Relaxed structures: Ca5SbP2

In Ca5SbP2, one P atom in 8 was replaced by Te or Bi. All runs used one cell of 32 atoms, in which the atoms and the lattice relaxed.

Ca5SbP2 (started in Fmmm), relaxed in LDA (CP2K):
{"group": "I4/mcm", "cell": {"a": 7.784, "c": 13.452}, "sites": [["Ca", "4c", 0, 0, 0], ["Ca", "16l", 0.1527, 0.3473, 0.3671], ["P", "8h", 0.156, 0.344, 0], ["Sb", "4a", 0, 0, 0.25]]}

Te substituting for P in Ca5SbP2 (Fmmm), 1 in 8, relaxed in r2SCAN (our DFT code):
{"group": "Cmm2", "cell": {"a": 11.289, "b": 13.767, "c": 11.341}, "sites": [["Ca", "4d", 0.2403, 0, 0.9967], ["Ca", "4d", 0.2492, 0, 0.5019], ["Ca", "4e", 0, 0.1309, 0.4021], ["Ca", "4e", 0, 0.1336, 0.1], ["Ca", "4e", 0, 0.3626, 0.8864], ["Ca", "4e", 0, 0.3674, 0.5936], ["Ca", "8f", 0.1512, 0.132, 0.7486], ["Ca", "8f", 0.1591, 0.3627, 0.2592], ["P", "2a", 0, 0, 0.5924], ["P", "2a", 0, 0, 0.9087], ["P", "2b", 0, 0.5, 0.4067], ["P", "4d", 0.1581, 0.5, 0.7494], ["P", "4d", 0.1581, 0, 0.2505], ["Sb", "4c", 0.25, 0.25, 0.0007], ["Sb", "4c", 0.25, 0.25, 0.5019], ["Te", "2b", 0, 0.5, 0.0945]]}

Te substituting for P in Ca5SbP2 (Fmmm), 1 in 8, relaxed in PBEsol (our DFT code):
{"group": "Cmm2", "cell": {"a": 11.154, "b": 13.584, "c": 11.206}, "sites": [["Ca", "4d", 0.2407, 0, 0.9967], ["Ca", "4d", 0.2493, 0, 0.5016], ["Ca", "4e", 0, 0.1317, 0.403], ["Ca", "4e", 0, 0.1341, 0.0992], ["Ca", "4e", 0, 0.3618, 0.8876], ["Ca", "4e", 0, 0.367, 0.593], ["Ca", "8f", 0.1522, 0.1325, 0.7487], ["Ca", "8f", 0.1598, 0.3621, 0.2589], ["P", "2a", 0, 0, 0.594], ["P", "2a", 0, 0, 0.907], ["P", "2b", 0, 0.5, 0.4049], ["P", "4d", 0.1563, 0.5, 0.7493], ["P", "4d", 0.1565, 0, 0.2503], ["Sb", "4c", 0.25, 0.25, 0.0005], ["Sb", "4c", 0.25, 0.25, 0.5025], ["Te", "2b", 0, 0.5, 0.0962]]}

Te substituting for P in Ca5SbP2 (Fmmm), 1 in 8, relaxed in HSE06 (our DFT code):
{"group": "Cmm2", "cell": {"a": 11.306, "b": 13.788, "c": 11.355}, "sites": [["Ca", "4d", 0.2403, 0, 0.9967], ["Ca", "4d", 0.2491, 0, 0.502], ["Ca", "4e", 0, 0.1307, 0.4024], ["Ca", "4e", 0, 0.1335, 0.0997], ["Ca", "4e", 0, 0.3626, 0.8865], ["Ca", "4e", 0, 0.3675, 0.5931], ["Ca", "8f", 0.1514, 0.1319, 0.7486], ["Ca", "8f", 0.1593, 0.3629, 0.2593], ["P", "2a", 0, 0, 0.5925], ["P", "2a", 0, 0, 0.9086], ["P", "2b", 0, 0.5, 0.4061], ["P", "4d", 0.158, 0.5, 0.7495], ["P", "4d", 0.158, 0, 0.2505], ["Sb", "4c", 0.25, 0.25, 0.0012], ["Sb", "4c", 0.25, 0.25, 0.5018], ["Te", "2b", 0, 0.5, 0.0945]]}

Te substituting for P in Ca5SbP2 (Fmmm), 1 in 8, relaxed in LDA (CP2K):
{"group": "Cmm2", "cell": {"a": 11.08, "b": 13.454, "c": 11.13}, "sites": [["Ca", "4d", 0.2408, 0, 0.9967], ["Ca", "4d", 0.2494, 0, 0.5016], ["Ca", "4e", 0, 0.1326, 0.4026], ["Ca", "4e", 0, 0.1351, 0.0995], ["Ca", "4e", 0, 0.3611, 0.8878], ["Ca", "4e", 0, 0.3661, 0.5936], ["Ca", "8f", 0.1519, 0.1334, 0.7486], ["Ca", "8f", 0.1591, 0.3614, 0.2588], ["P", "2a", 0, 0, 0.5938], ["P", "2a", 0, 0, 0.907], ["P", "2b", 0, 0.5, 0.4053], ["P", "4d", 0.1565, 0.5, 0.7494], ["P", "4d", 0.1568, 0, 0.2502], ["Sb", "4c", 0.25, 0.25, 0.0005], ["Sb", "4c", 0.25, 0.25, 0.5025], ["Te", "2b", 0, 0.5, 0.0958]]}

Bi substituting for P in Ca5SbP2 (Fmmm), 1 in 8, relaxed in r2SCAN (our DFT code):
{"group": "Cmm2", "cell": {"a": 11.317, "b": 13.807, "c": 11.36}, "sites": [["Bi", "2b", 0, 0.5, 0.0977], ["Ca", "4d", 0.243, 0, 0.9974], ["Ca", "4d", 0.25, 0, 0.5015], ["Ca", "4e", 0, 0.1295, 0.4036], ["Ca", "4e", 0, 0.1328, 0.0984], ["Ca", "4e", 0, 0.365, 0.8883], ["Ca", "4e", 0, 0.3691, 0.5942], ["Ca", "8f", 0.1521, 0.1308, 0.7489], ["Ca", "8f", 0.16, 0.3649, 0.2575], ["P", "2a", 0, 0, 0.5935], ["P", "2a", 0, 0, 0.9083], ["P", "2b", 0, 0.5, 0.4091], ["P", "4d", 0.1555, 0, 0.2523], ["P", "4d", 0.1586, 0.5, 0.7468], ["Sb", "4c", 0.25, 0.25, 0.5019], ["Sb", "4c", 0.25, 0.25, 0.9986]]}

Bi substituting for P in Ca5SbP2 (Fmmm), 1 in 8, relaxed in PBEsol (our DFT code):
{"group": "Cmm2", "cell": {"a": 11.187, "b": 13.613, "c": 11.228}, "sites": [["Bi", "2b", 0, 0.5, 0.099], ["Ca", "4d", 0.2427, 0, 0.9974], ["Ca", "4d", 0.2498, 0, 0.5012], ["Ca", "4e", 0, 0.1306, 0.4043], ["Ca", "4e", 0, 0.1338, 0.0979], ["Ca", "4e", 0, 0.364, 0.8885], ["Ca", "4e", 0, 0.3685, 0.5934], ["Ca", "8f", 0.1527, 0.1315, 0.749], ["Ca", "8f", 0.1609, 0.3637, 0.2577], ["P", "2a", 0, 0, 0.5948], ["P", "2a", 0, 0, 0.9067], ["P", "2b", 0, 0.5, 0.4069], ["P", "4d", 0.1541, 0, 0.2521], ["P", "4d", 0.1571, 0.5, 0.7468], ["Sb", "4c", 0.25, 0.25, 0.5027], ["Sb", "4c", 0.25, 0.25, 0.9985]]}

Bi substituting for P in Ca5SbP2 (Fmmm), 1 in 8, relaxed in HSE06 (our DFT code):
{"group": "Cmm2", "cell": {"a": 11.333, "b": 13.827, "c": 11.382}, "sites": [["Bi", "2b", 0, 0.5, 0.0978], ["Ca", "4d", 0.2431, 0, 0.9973], ["Ca", "4d", 0.25, 0, 0.5017], ["Ca", "4e", 0, 0.1292, 0.4039], ["Ca", "4e", 0, 0.1326, 0.098], ["Ca", "4e", 0, 0.3651, 0.8883], ["Ca", "4e", 0, 0.3692, 0.594], ["Ca", "8f", 0.1522, 0.1308, 0.7489], ["Ca", "8f", 0.1603, 0.3653, 0.2576], ["P", "2a", 0, 0, 0.5937], ["P", "2a", 0, 0, 0.9081], ["P", "2b", 0, 0.5, 0.409], ["P", "4d", 0.1551, 0, 0.2524], ["P", "4d", 0.1586, 0.5, 0.7467], ["Sb", "4c", 0.25, 0.25, 0.5011], ["Sb", "4c", 0.25, 0.25, 0.9994]]}

Bi substituting for P in Ca5SbP2 (Fmmm), 1 in 8, relaxed in LDA (CP2K):
{"group": "Cmm2", "cell": {"a": 11.106, "b": 13.474, "c": 11.143}, "sites": [["Bi", "2b", 0, 0.5, 0.0984], ["Ca", "4d", 0.2433, 0, 0.9978], ["Ca", "4d", 0.2499, 0, 0.5011], ["Ca", "4e", 0, 0.1316, 0.4037], ["Ca", "4e", 0, 0.1348, 0.098], ["Ca", "4e", 0, 0.3635, 0.8892], ["Ca", "4e", 0, 0.3674, 0.5941], ["Ca", "8f", 0.1524, 0.1324, 0.7491], ["Ca", "8f", 0.1598, 0.3631, 0.2572], ["P", "2a", 0, 0, 0.5946], ["P", "2a", 0, 0, 0.9068], ["P", "2b", 0, 0.5, 0.4071], ["P", "4d", 0.1545, 0, 0.2517], ["P", "4d", 0.1571, 0.5, 0.7472], ["Sb", "4c", 0.25, 0.25, 0.5026], ["Sb", "4c", 0.25, 0.25, 0.9984]]}
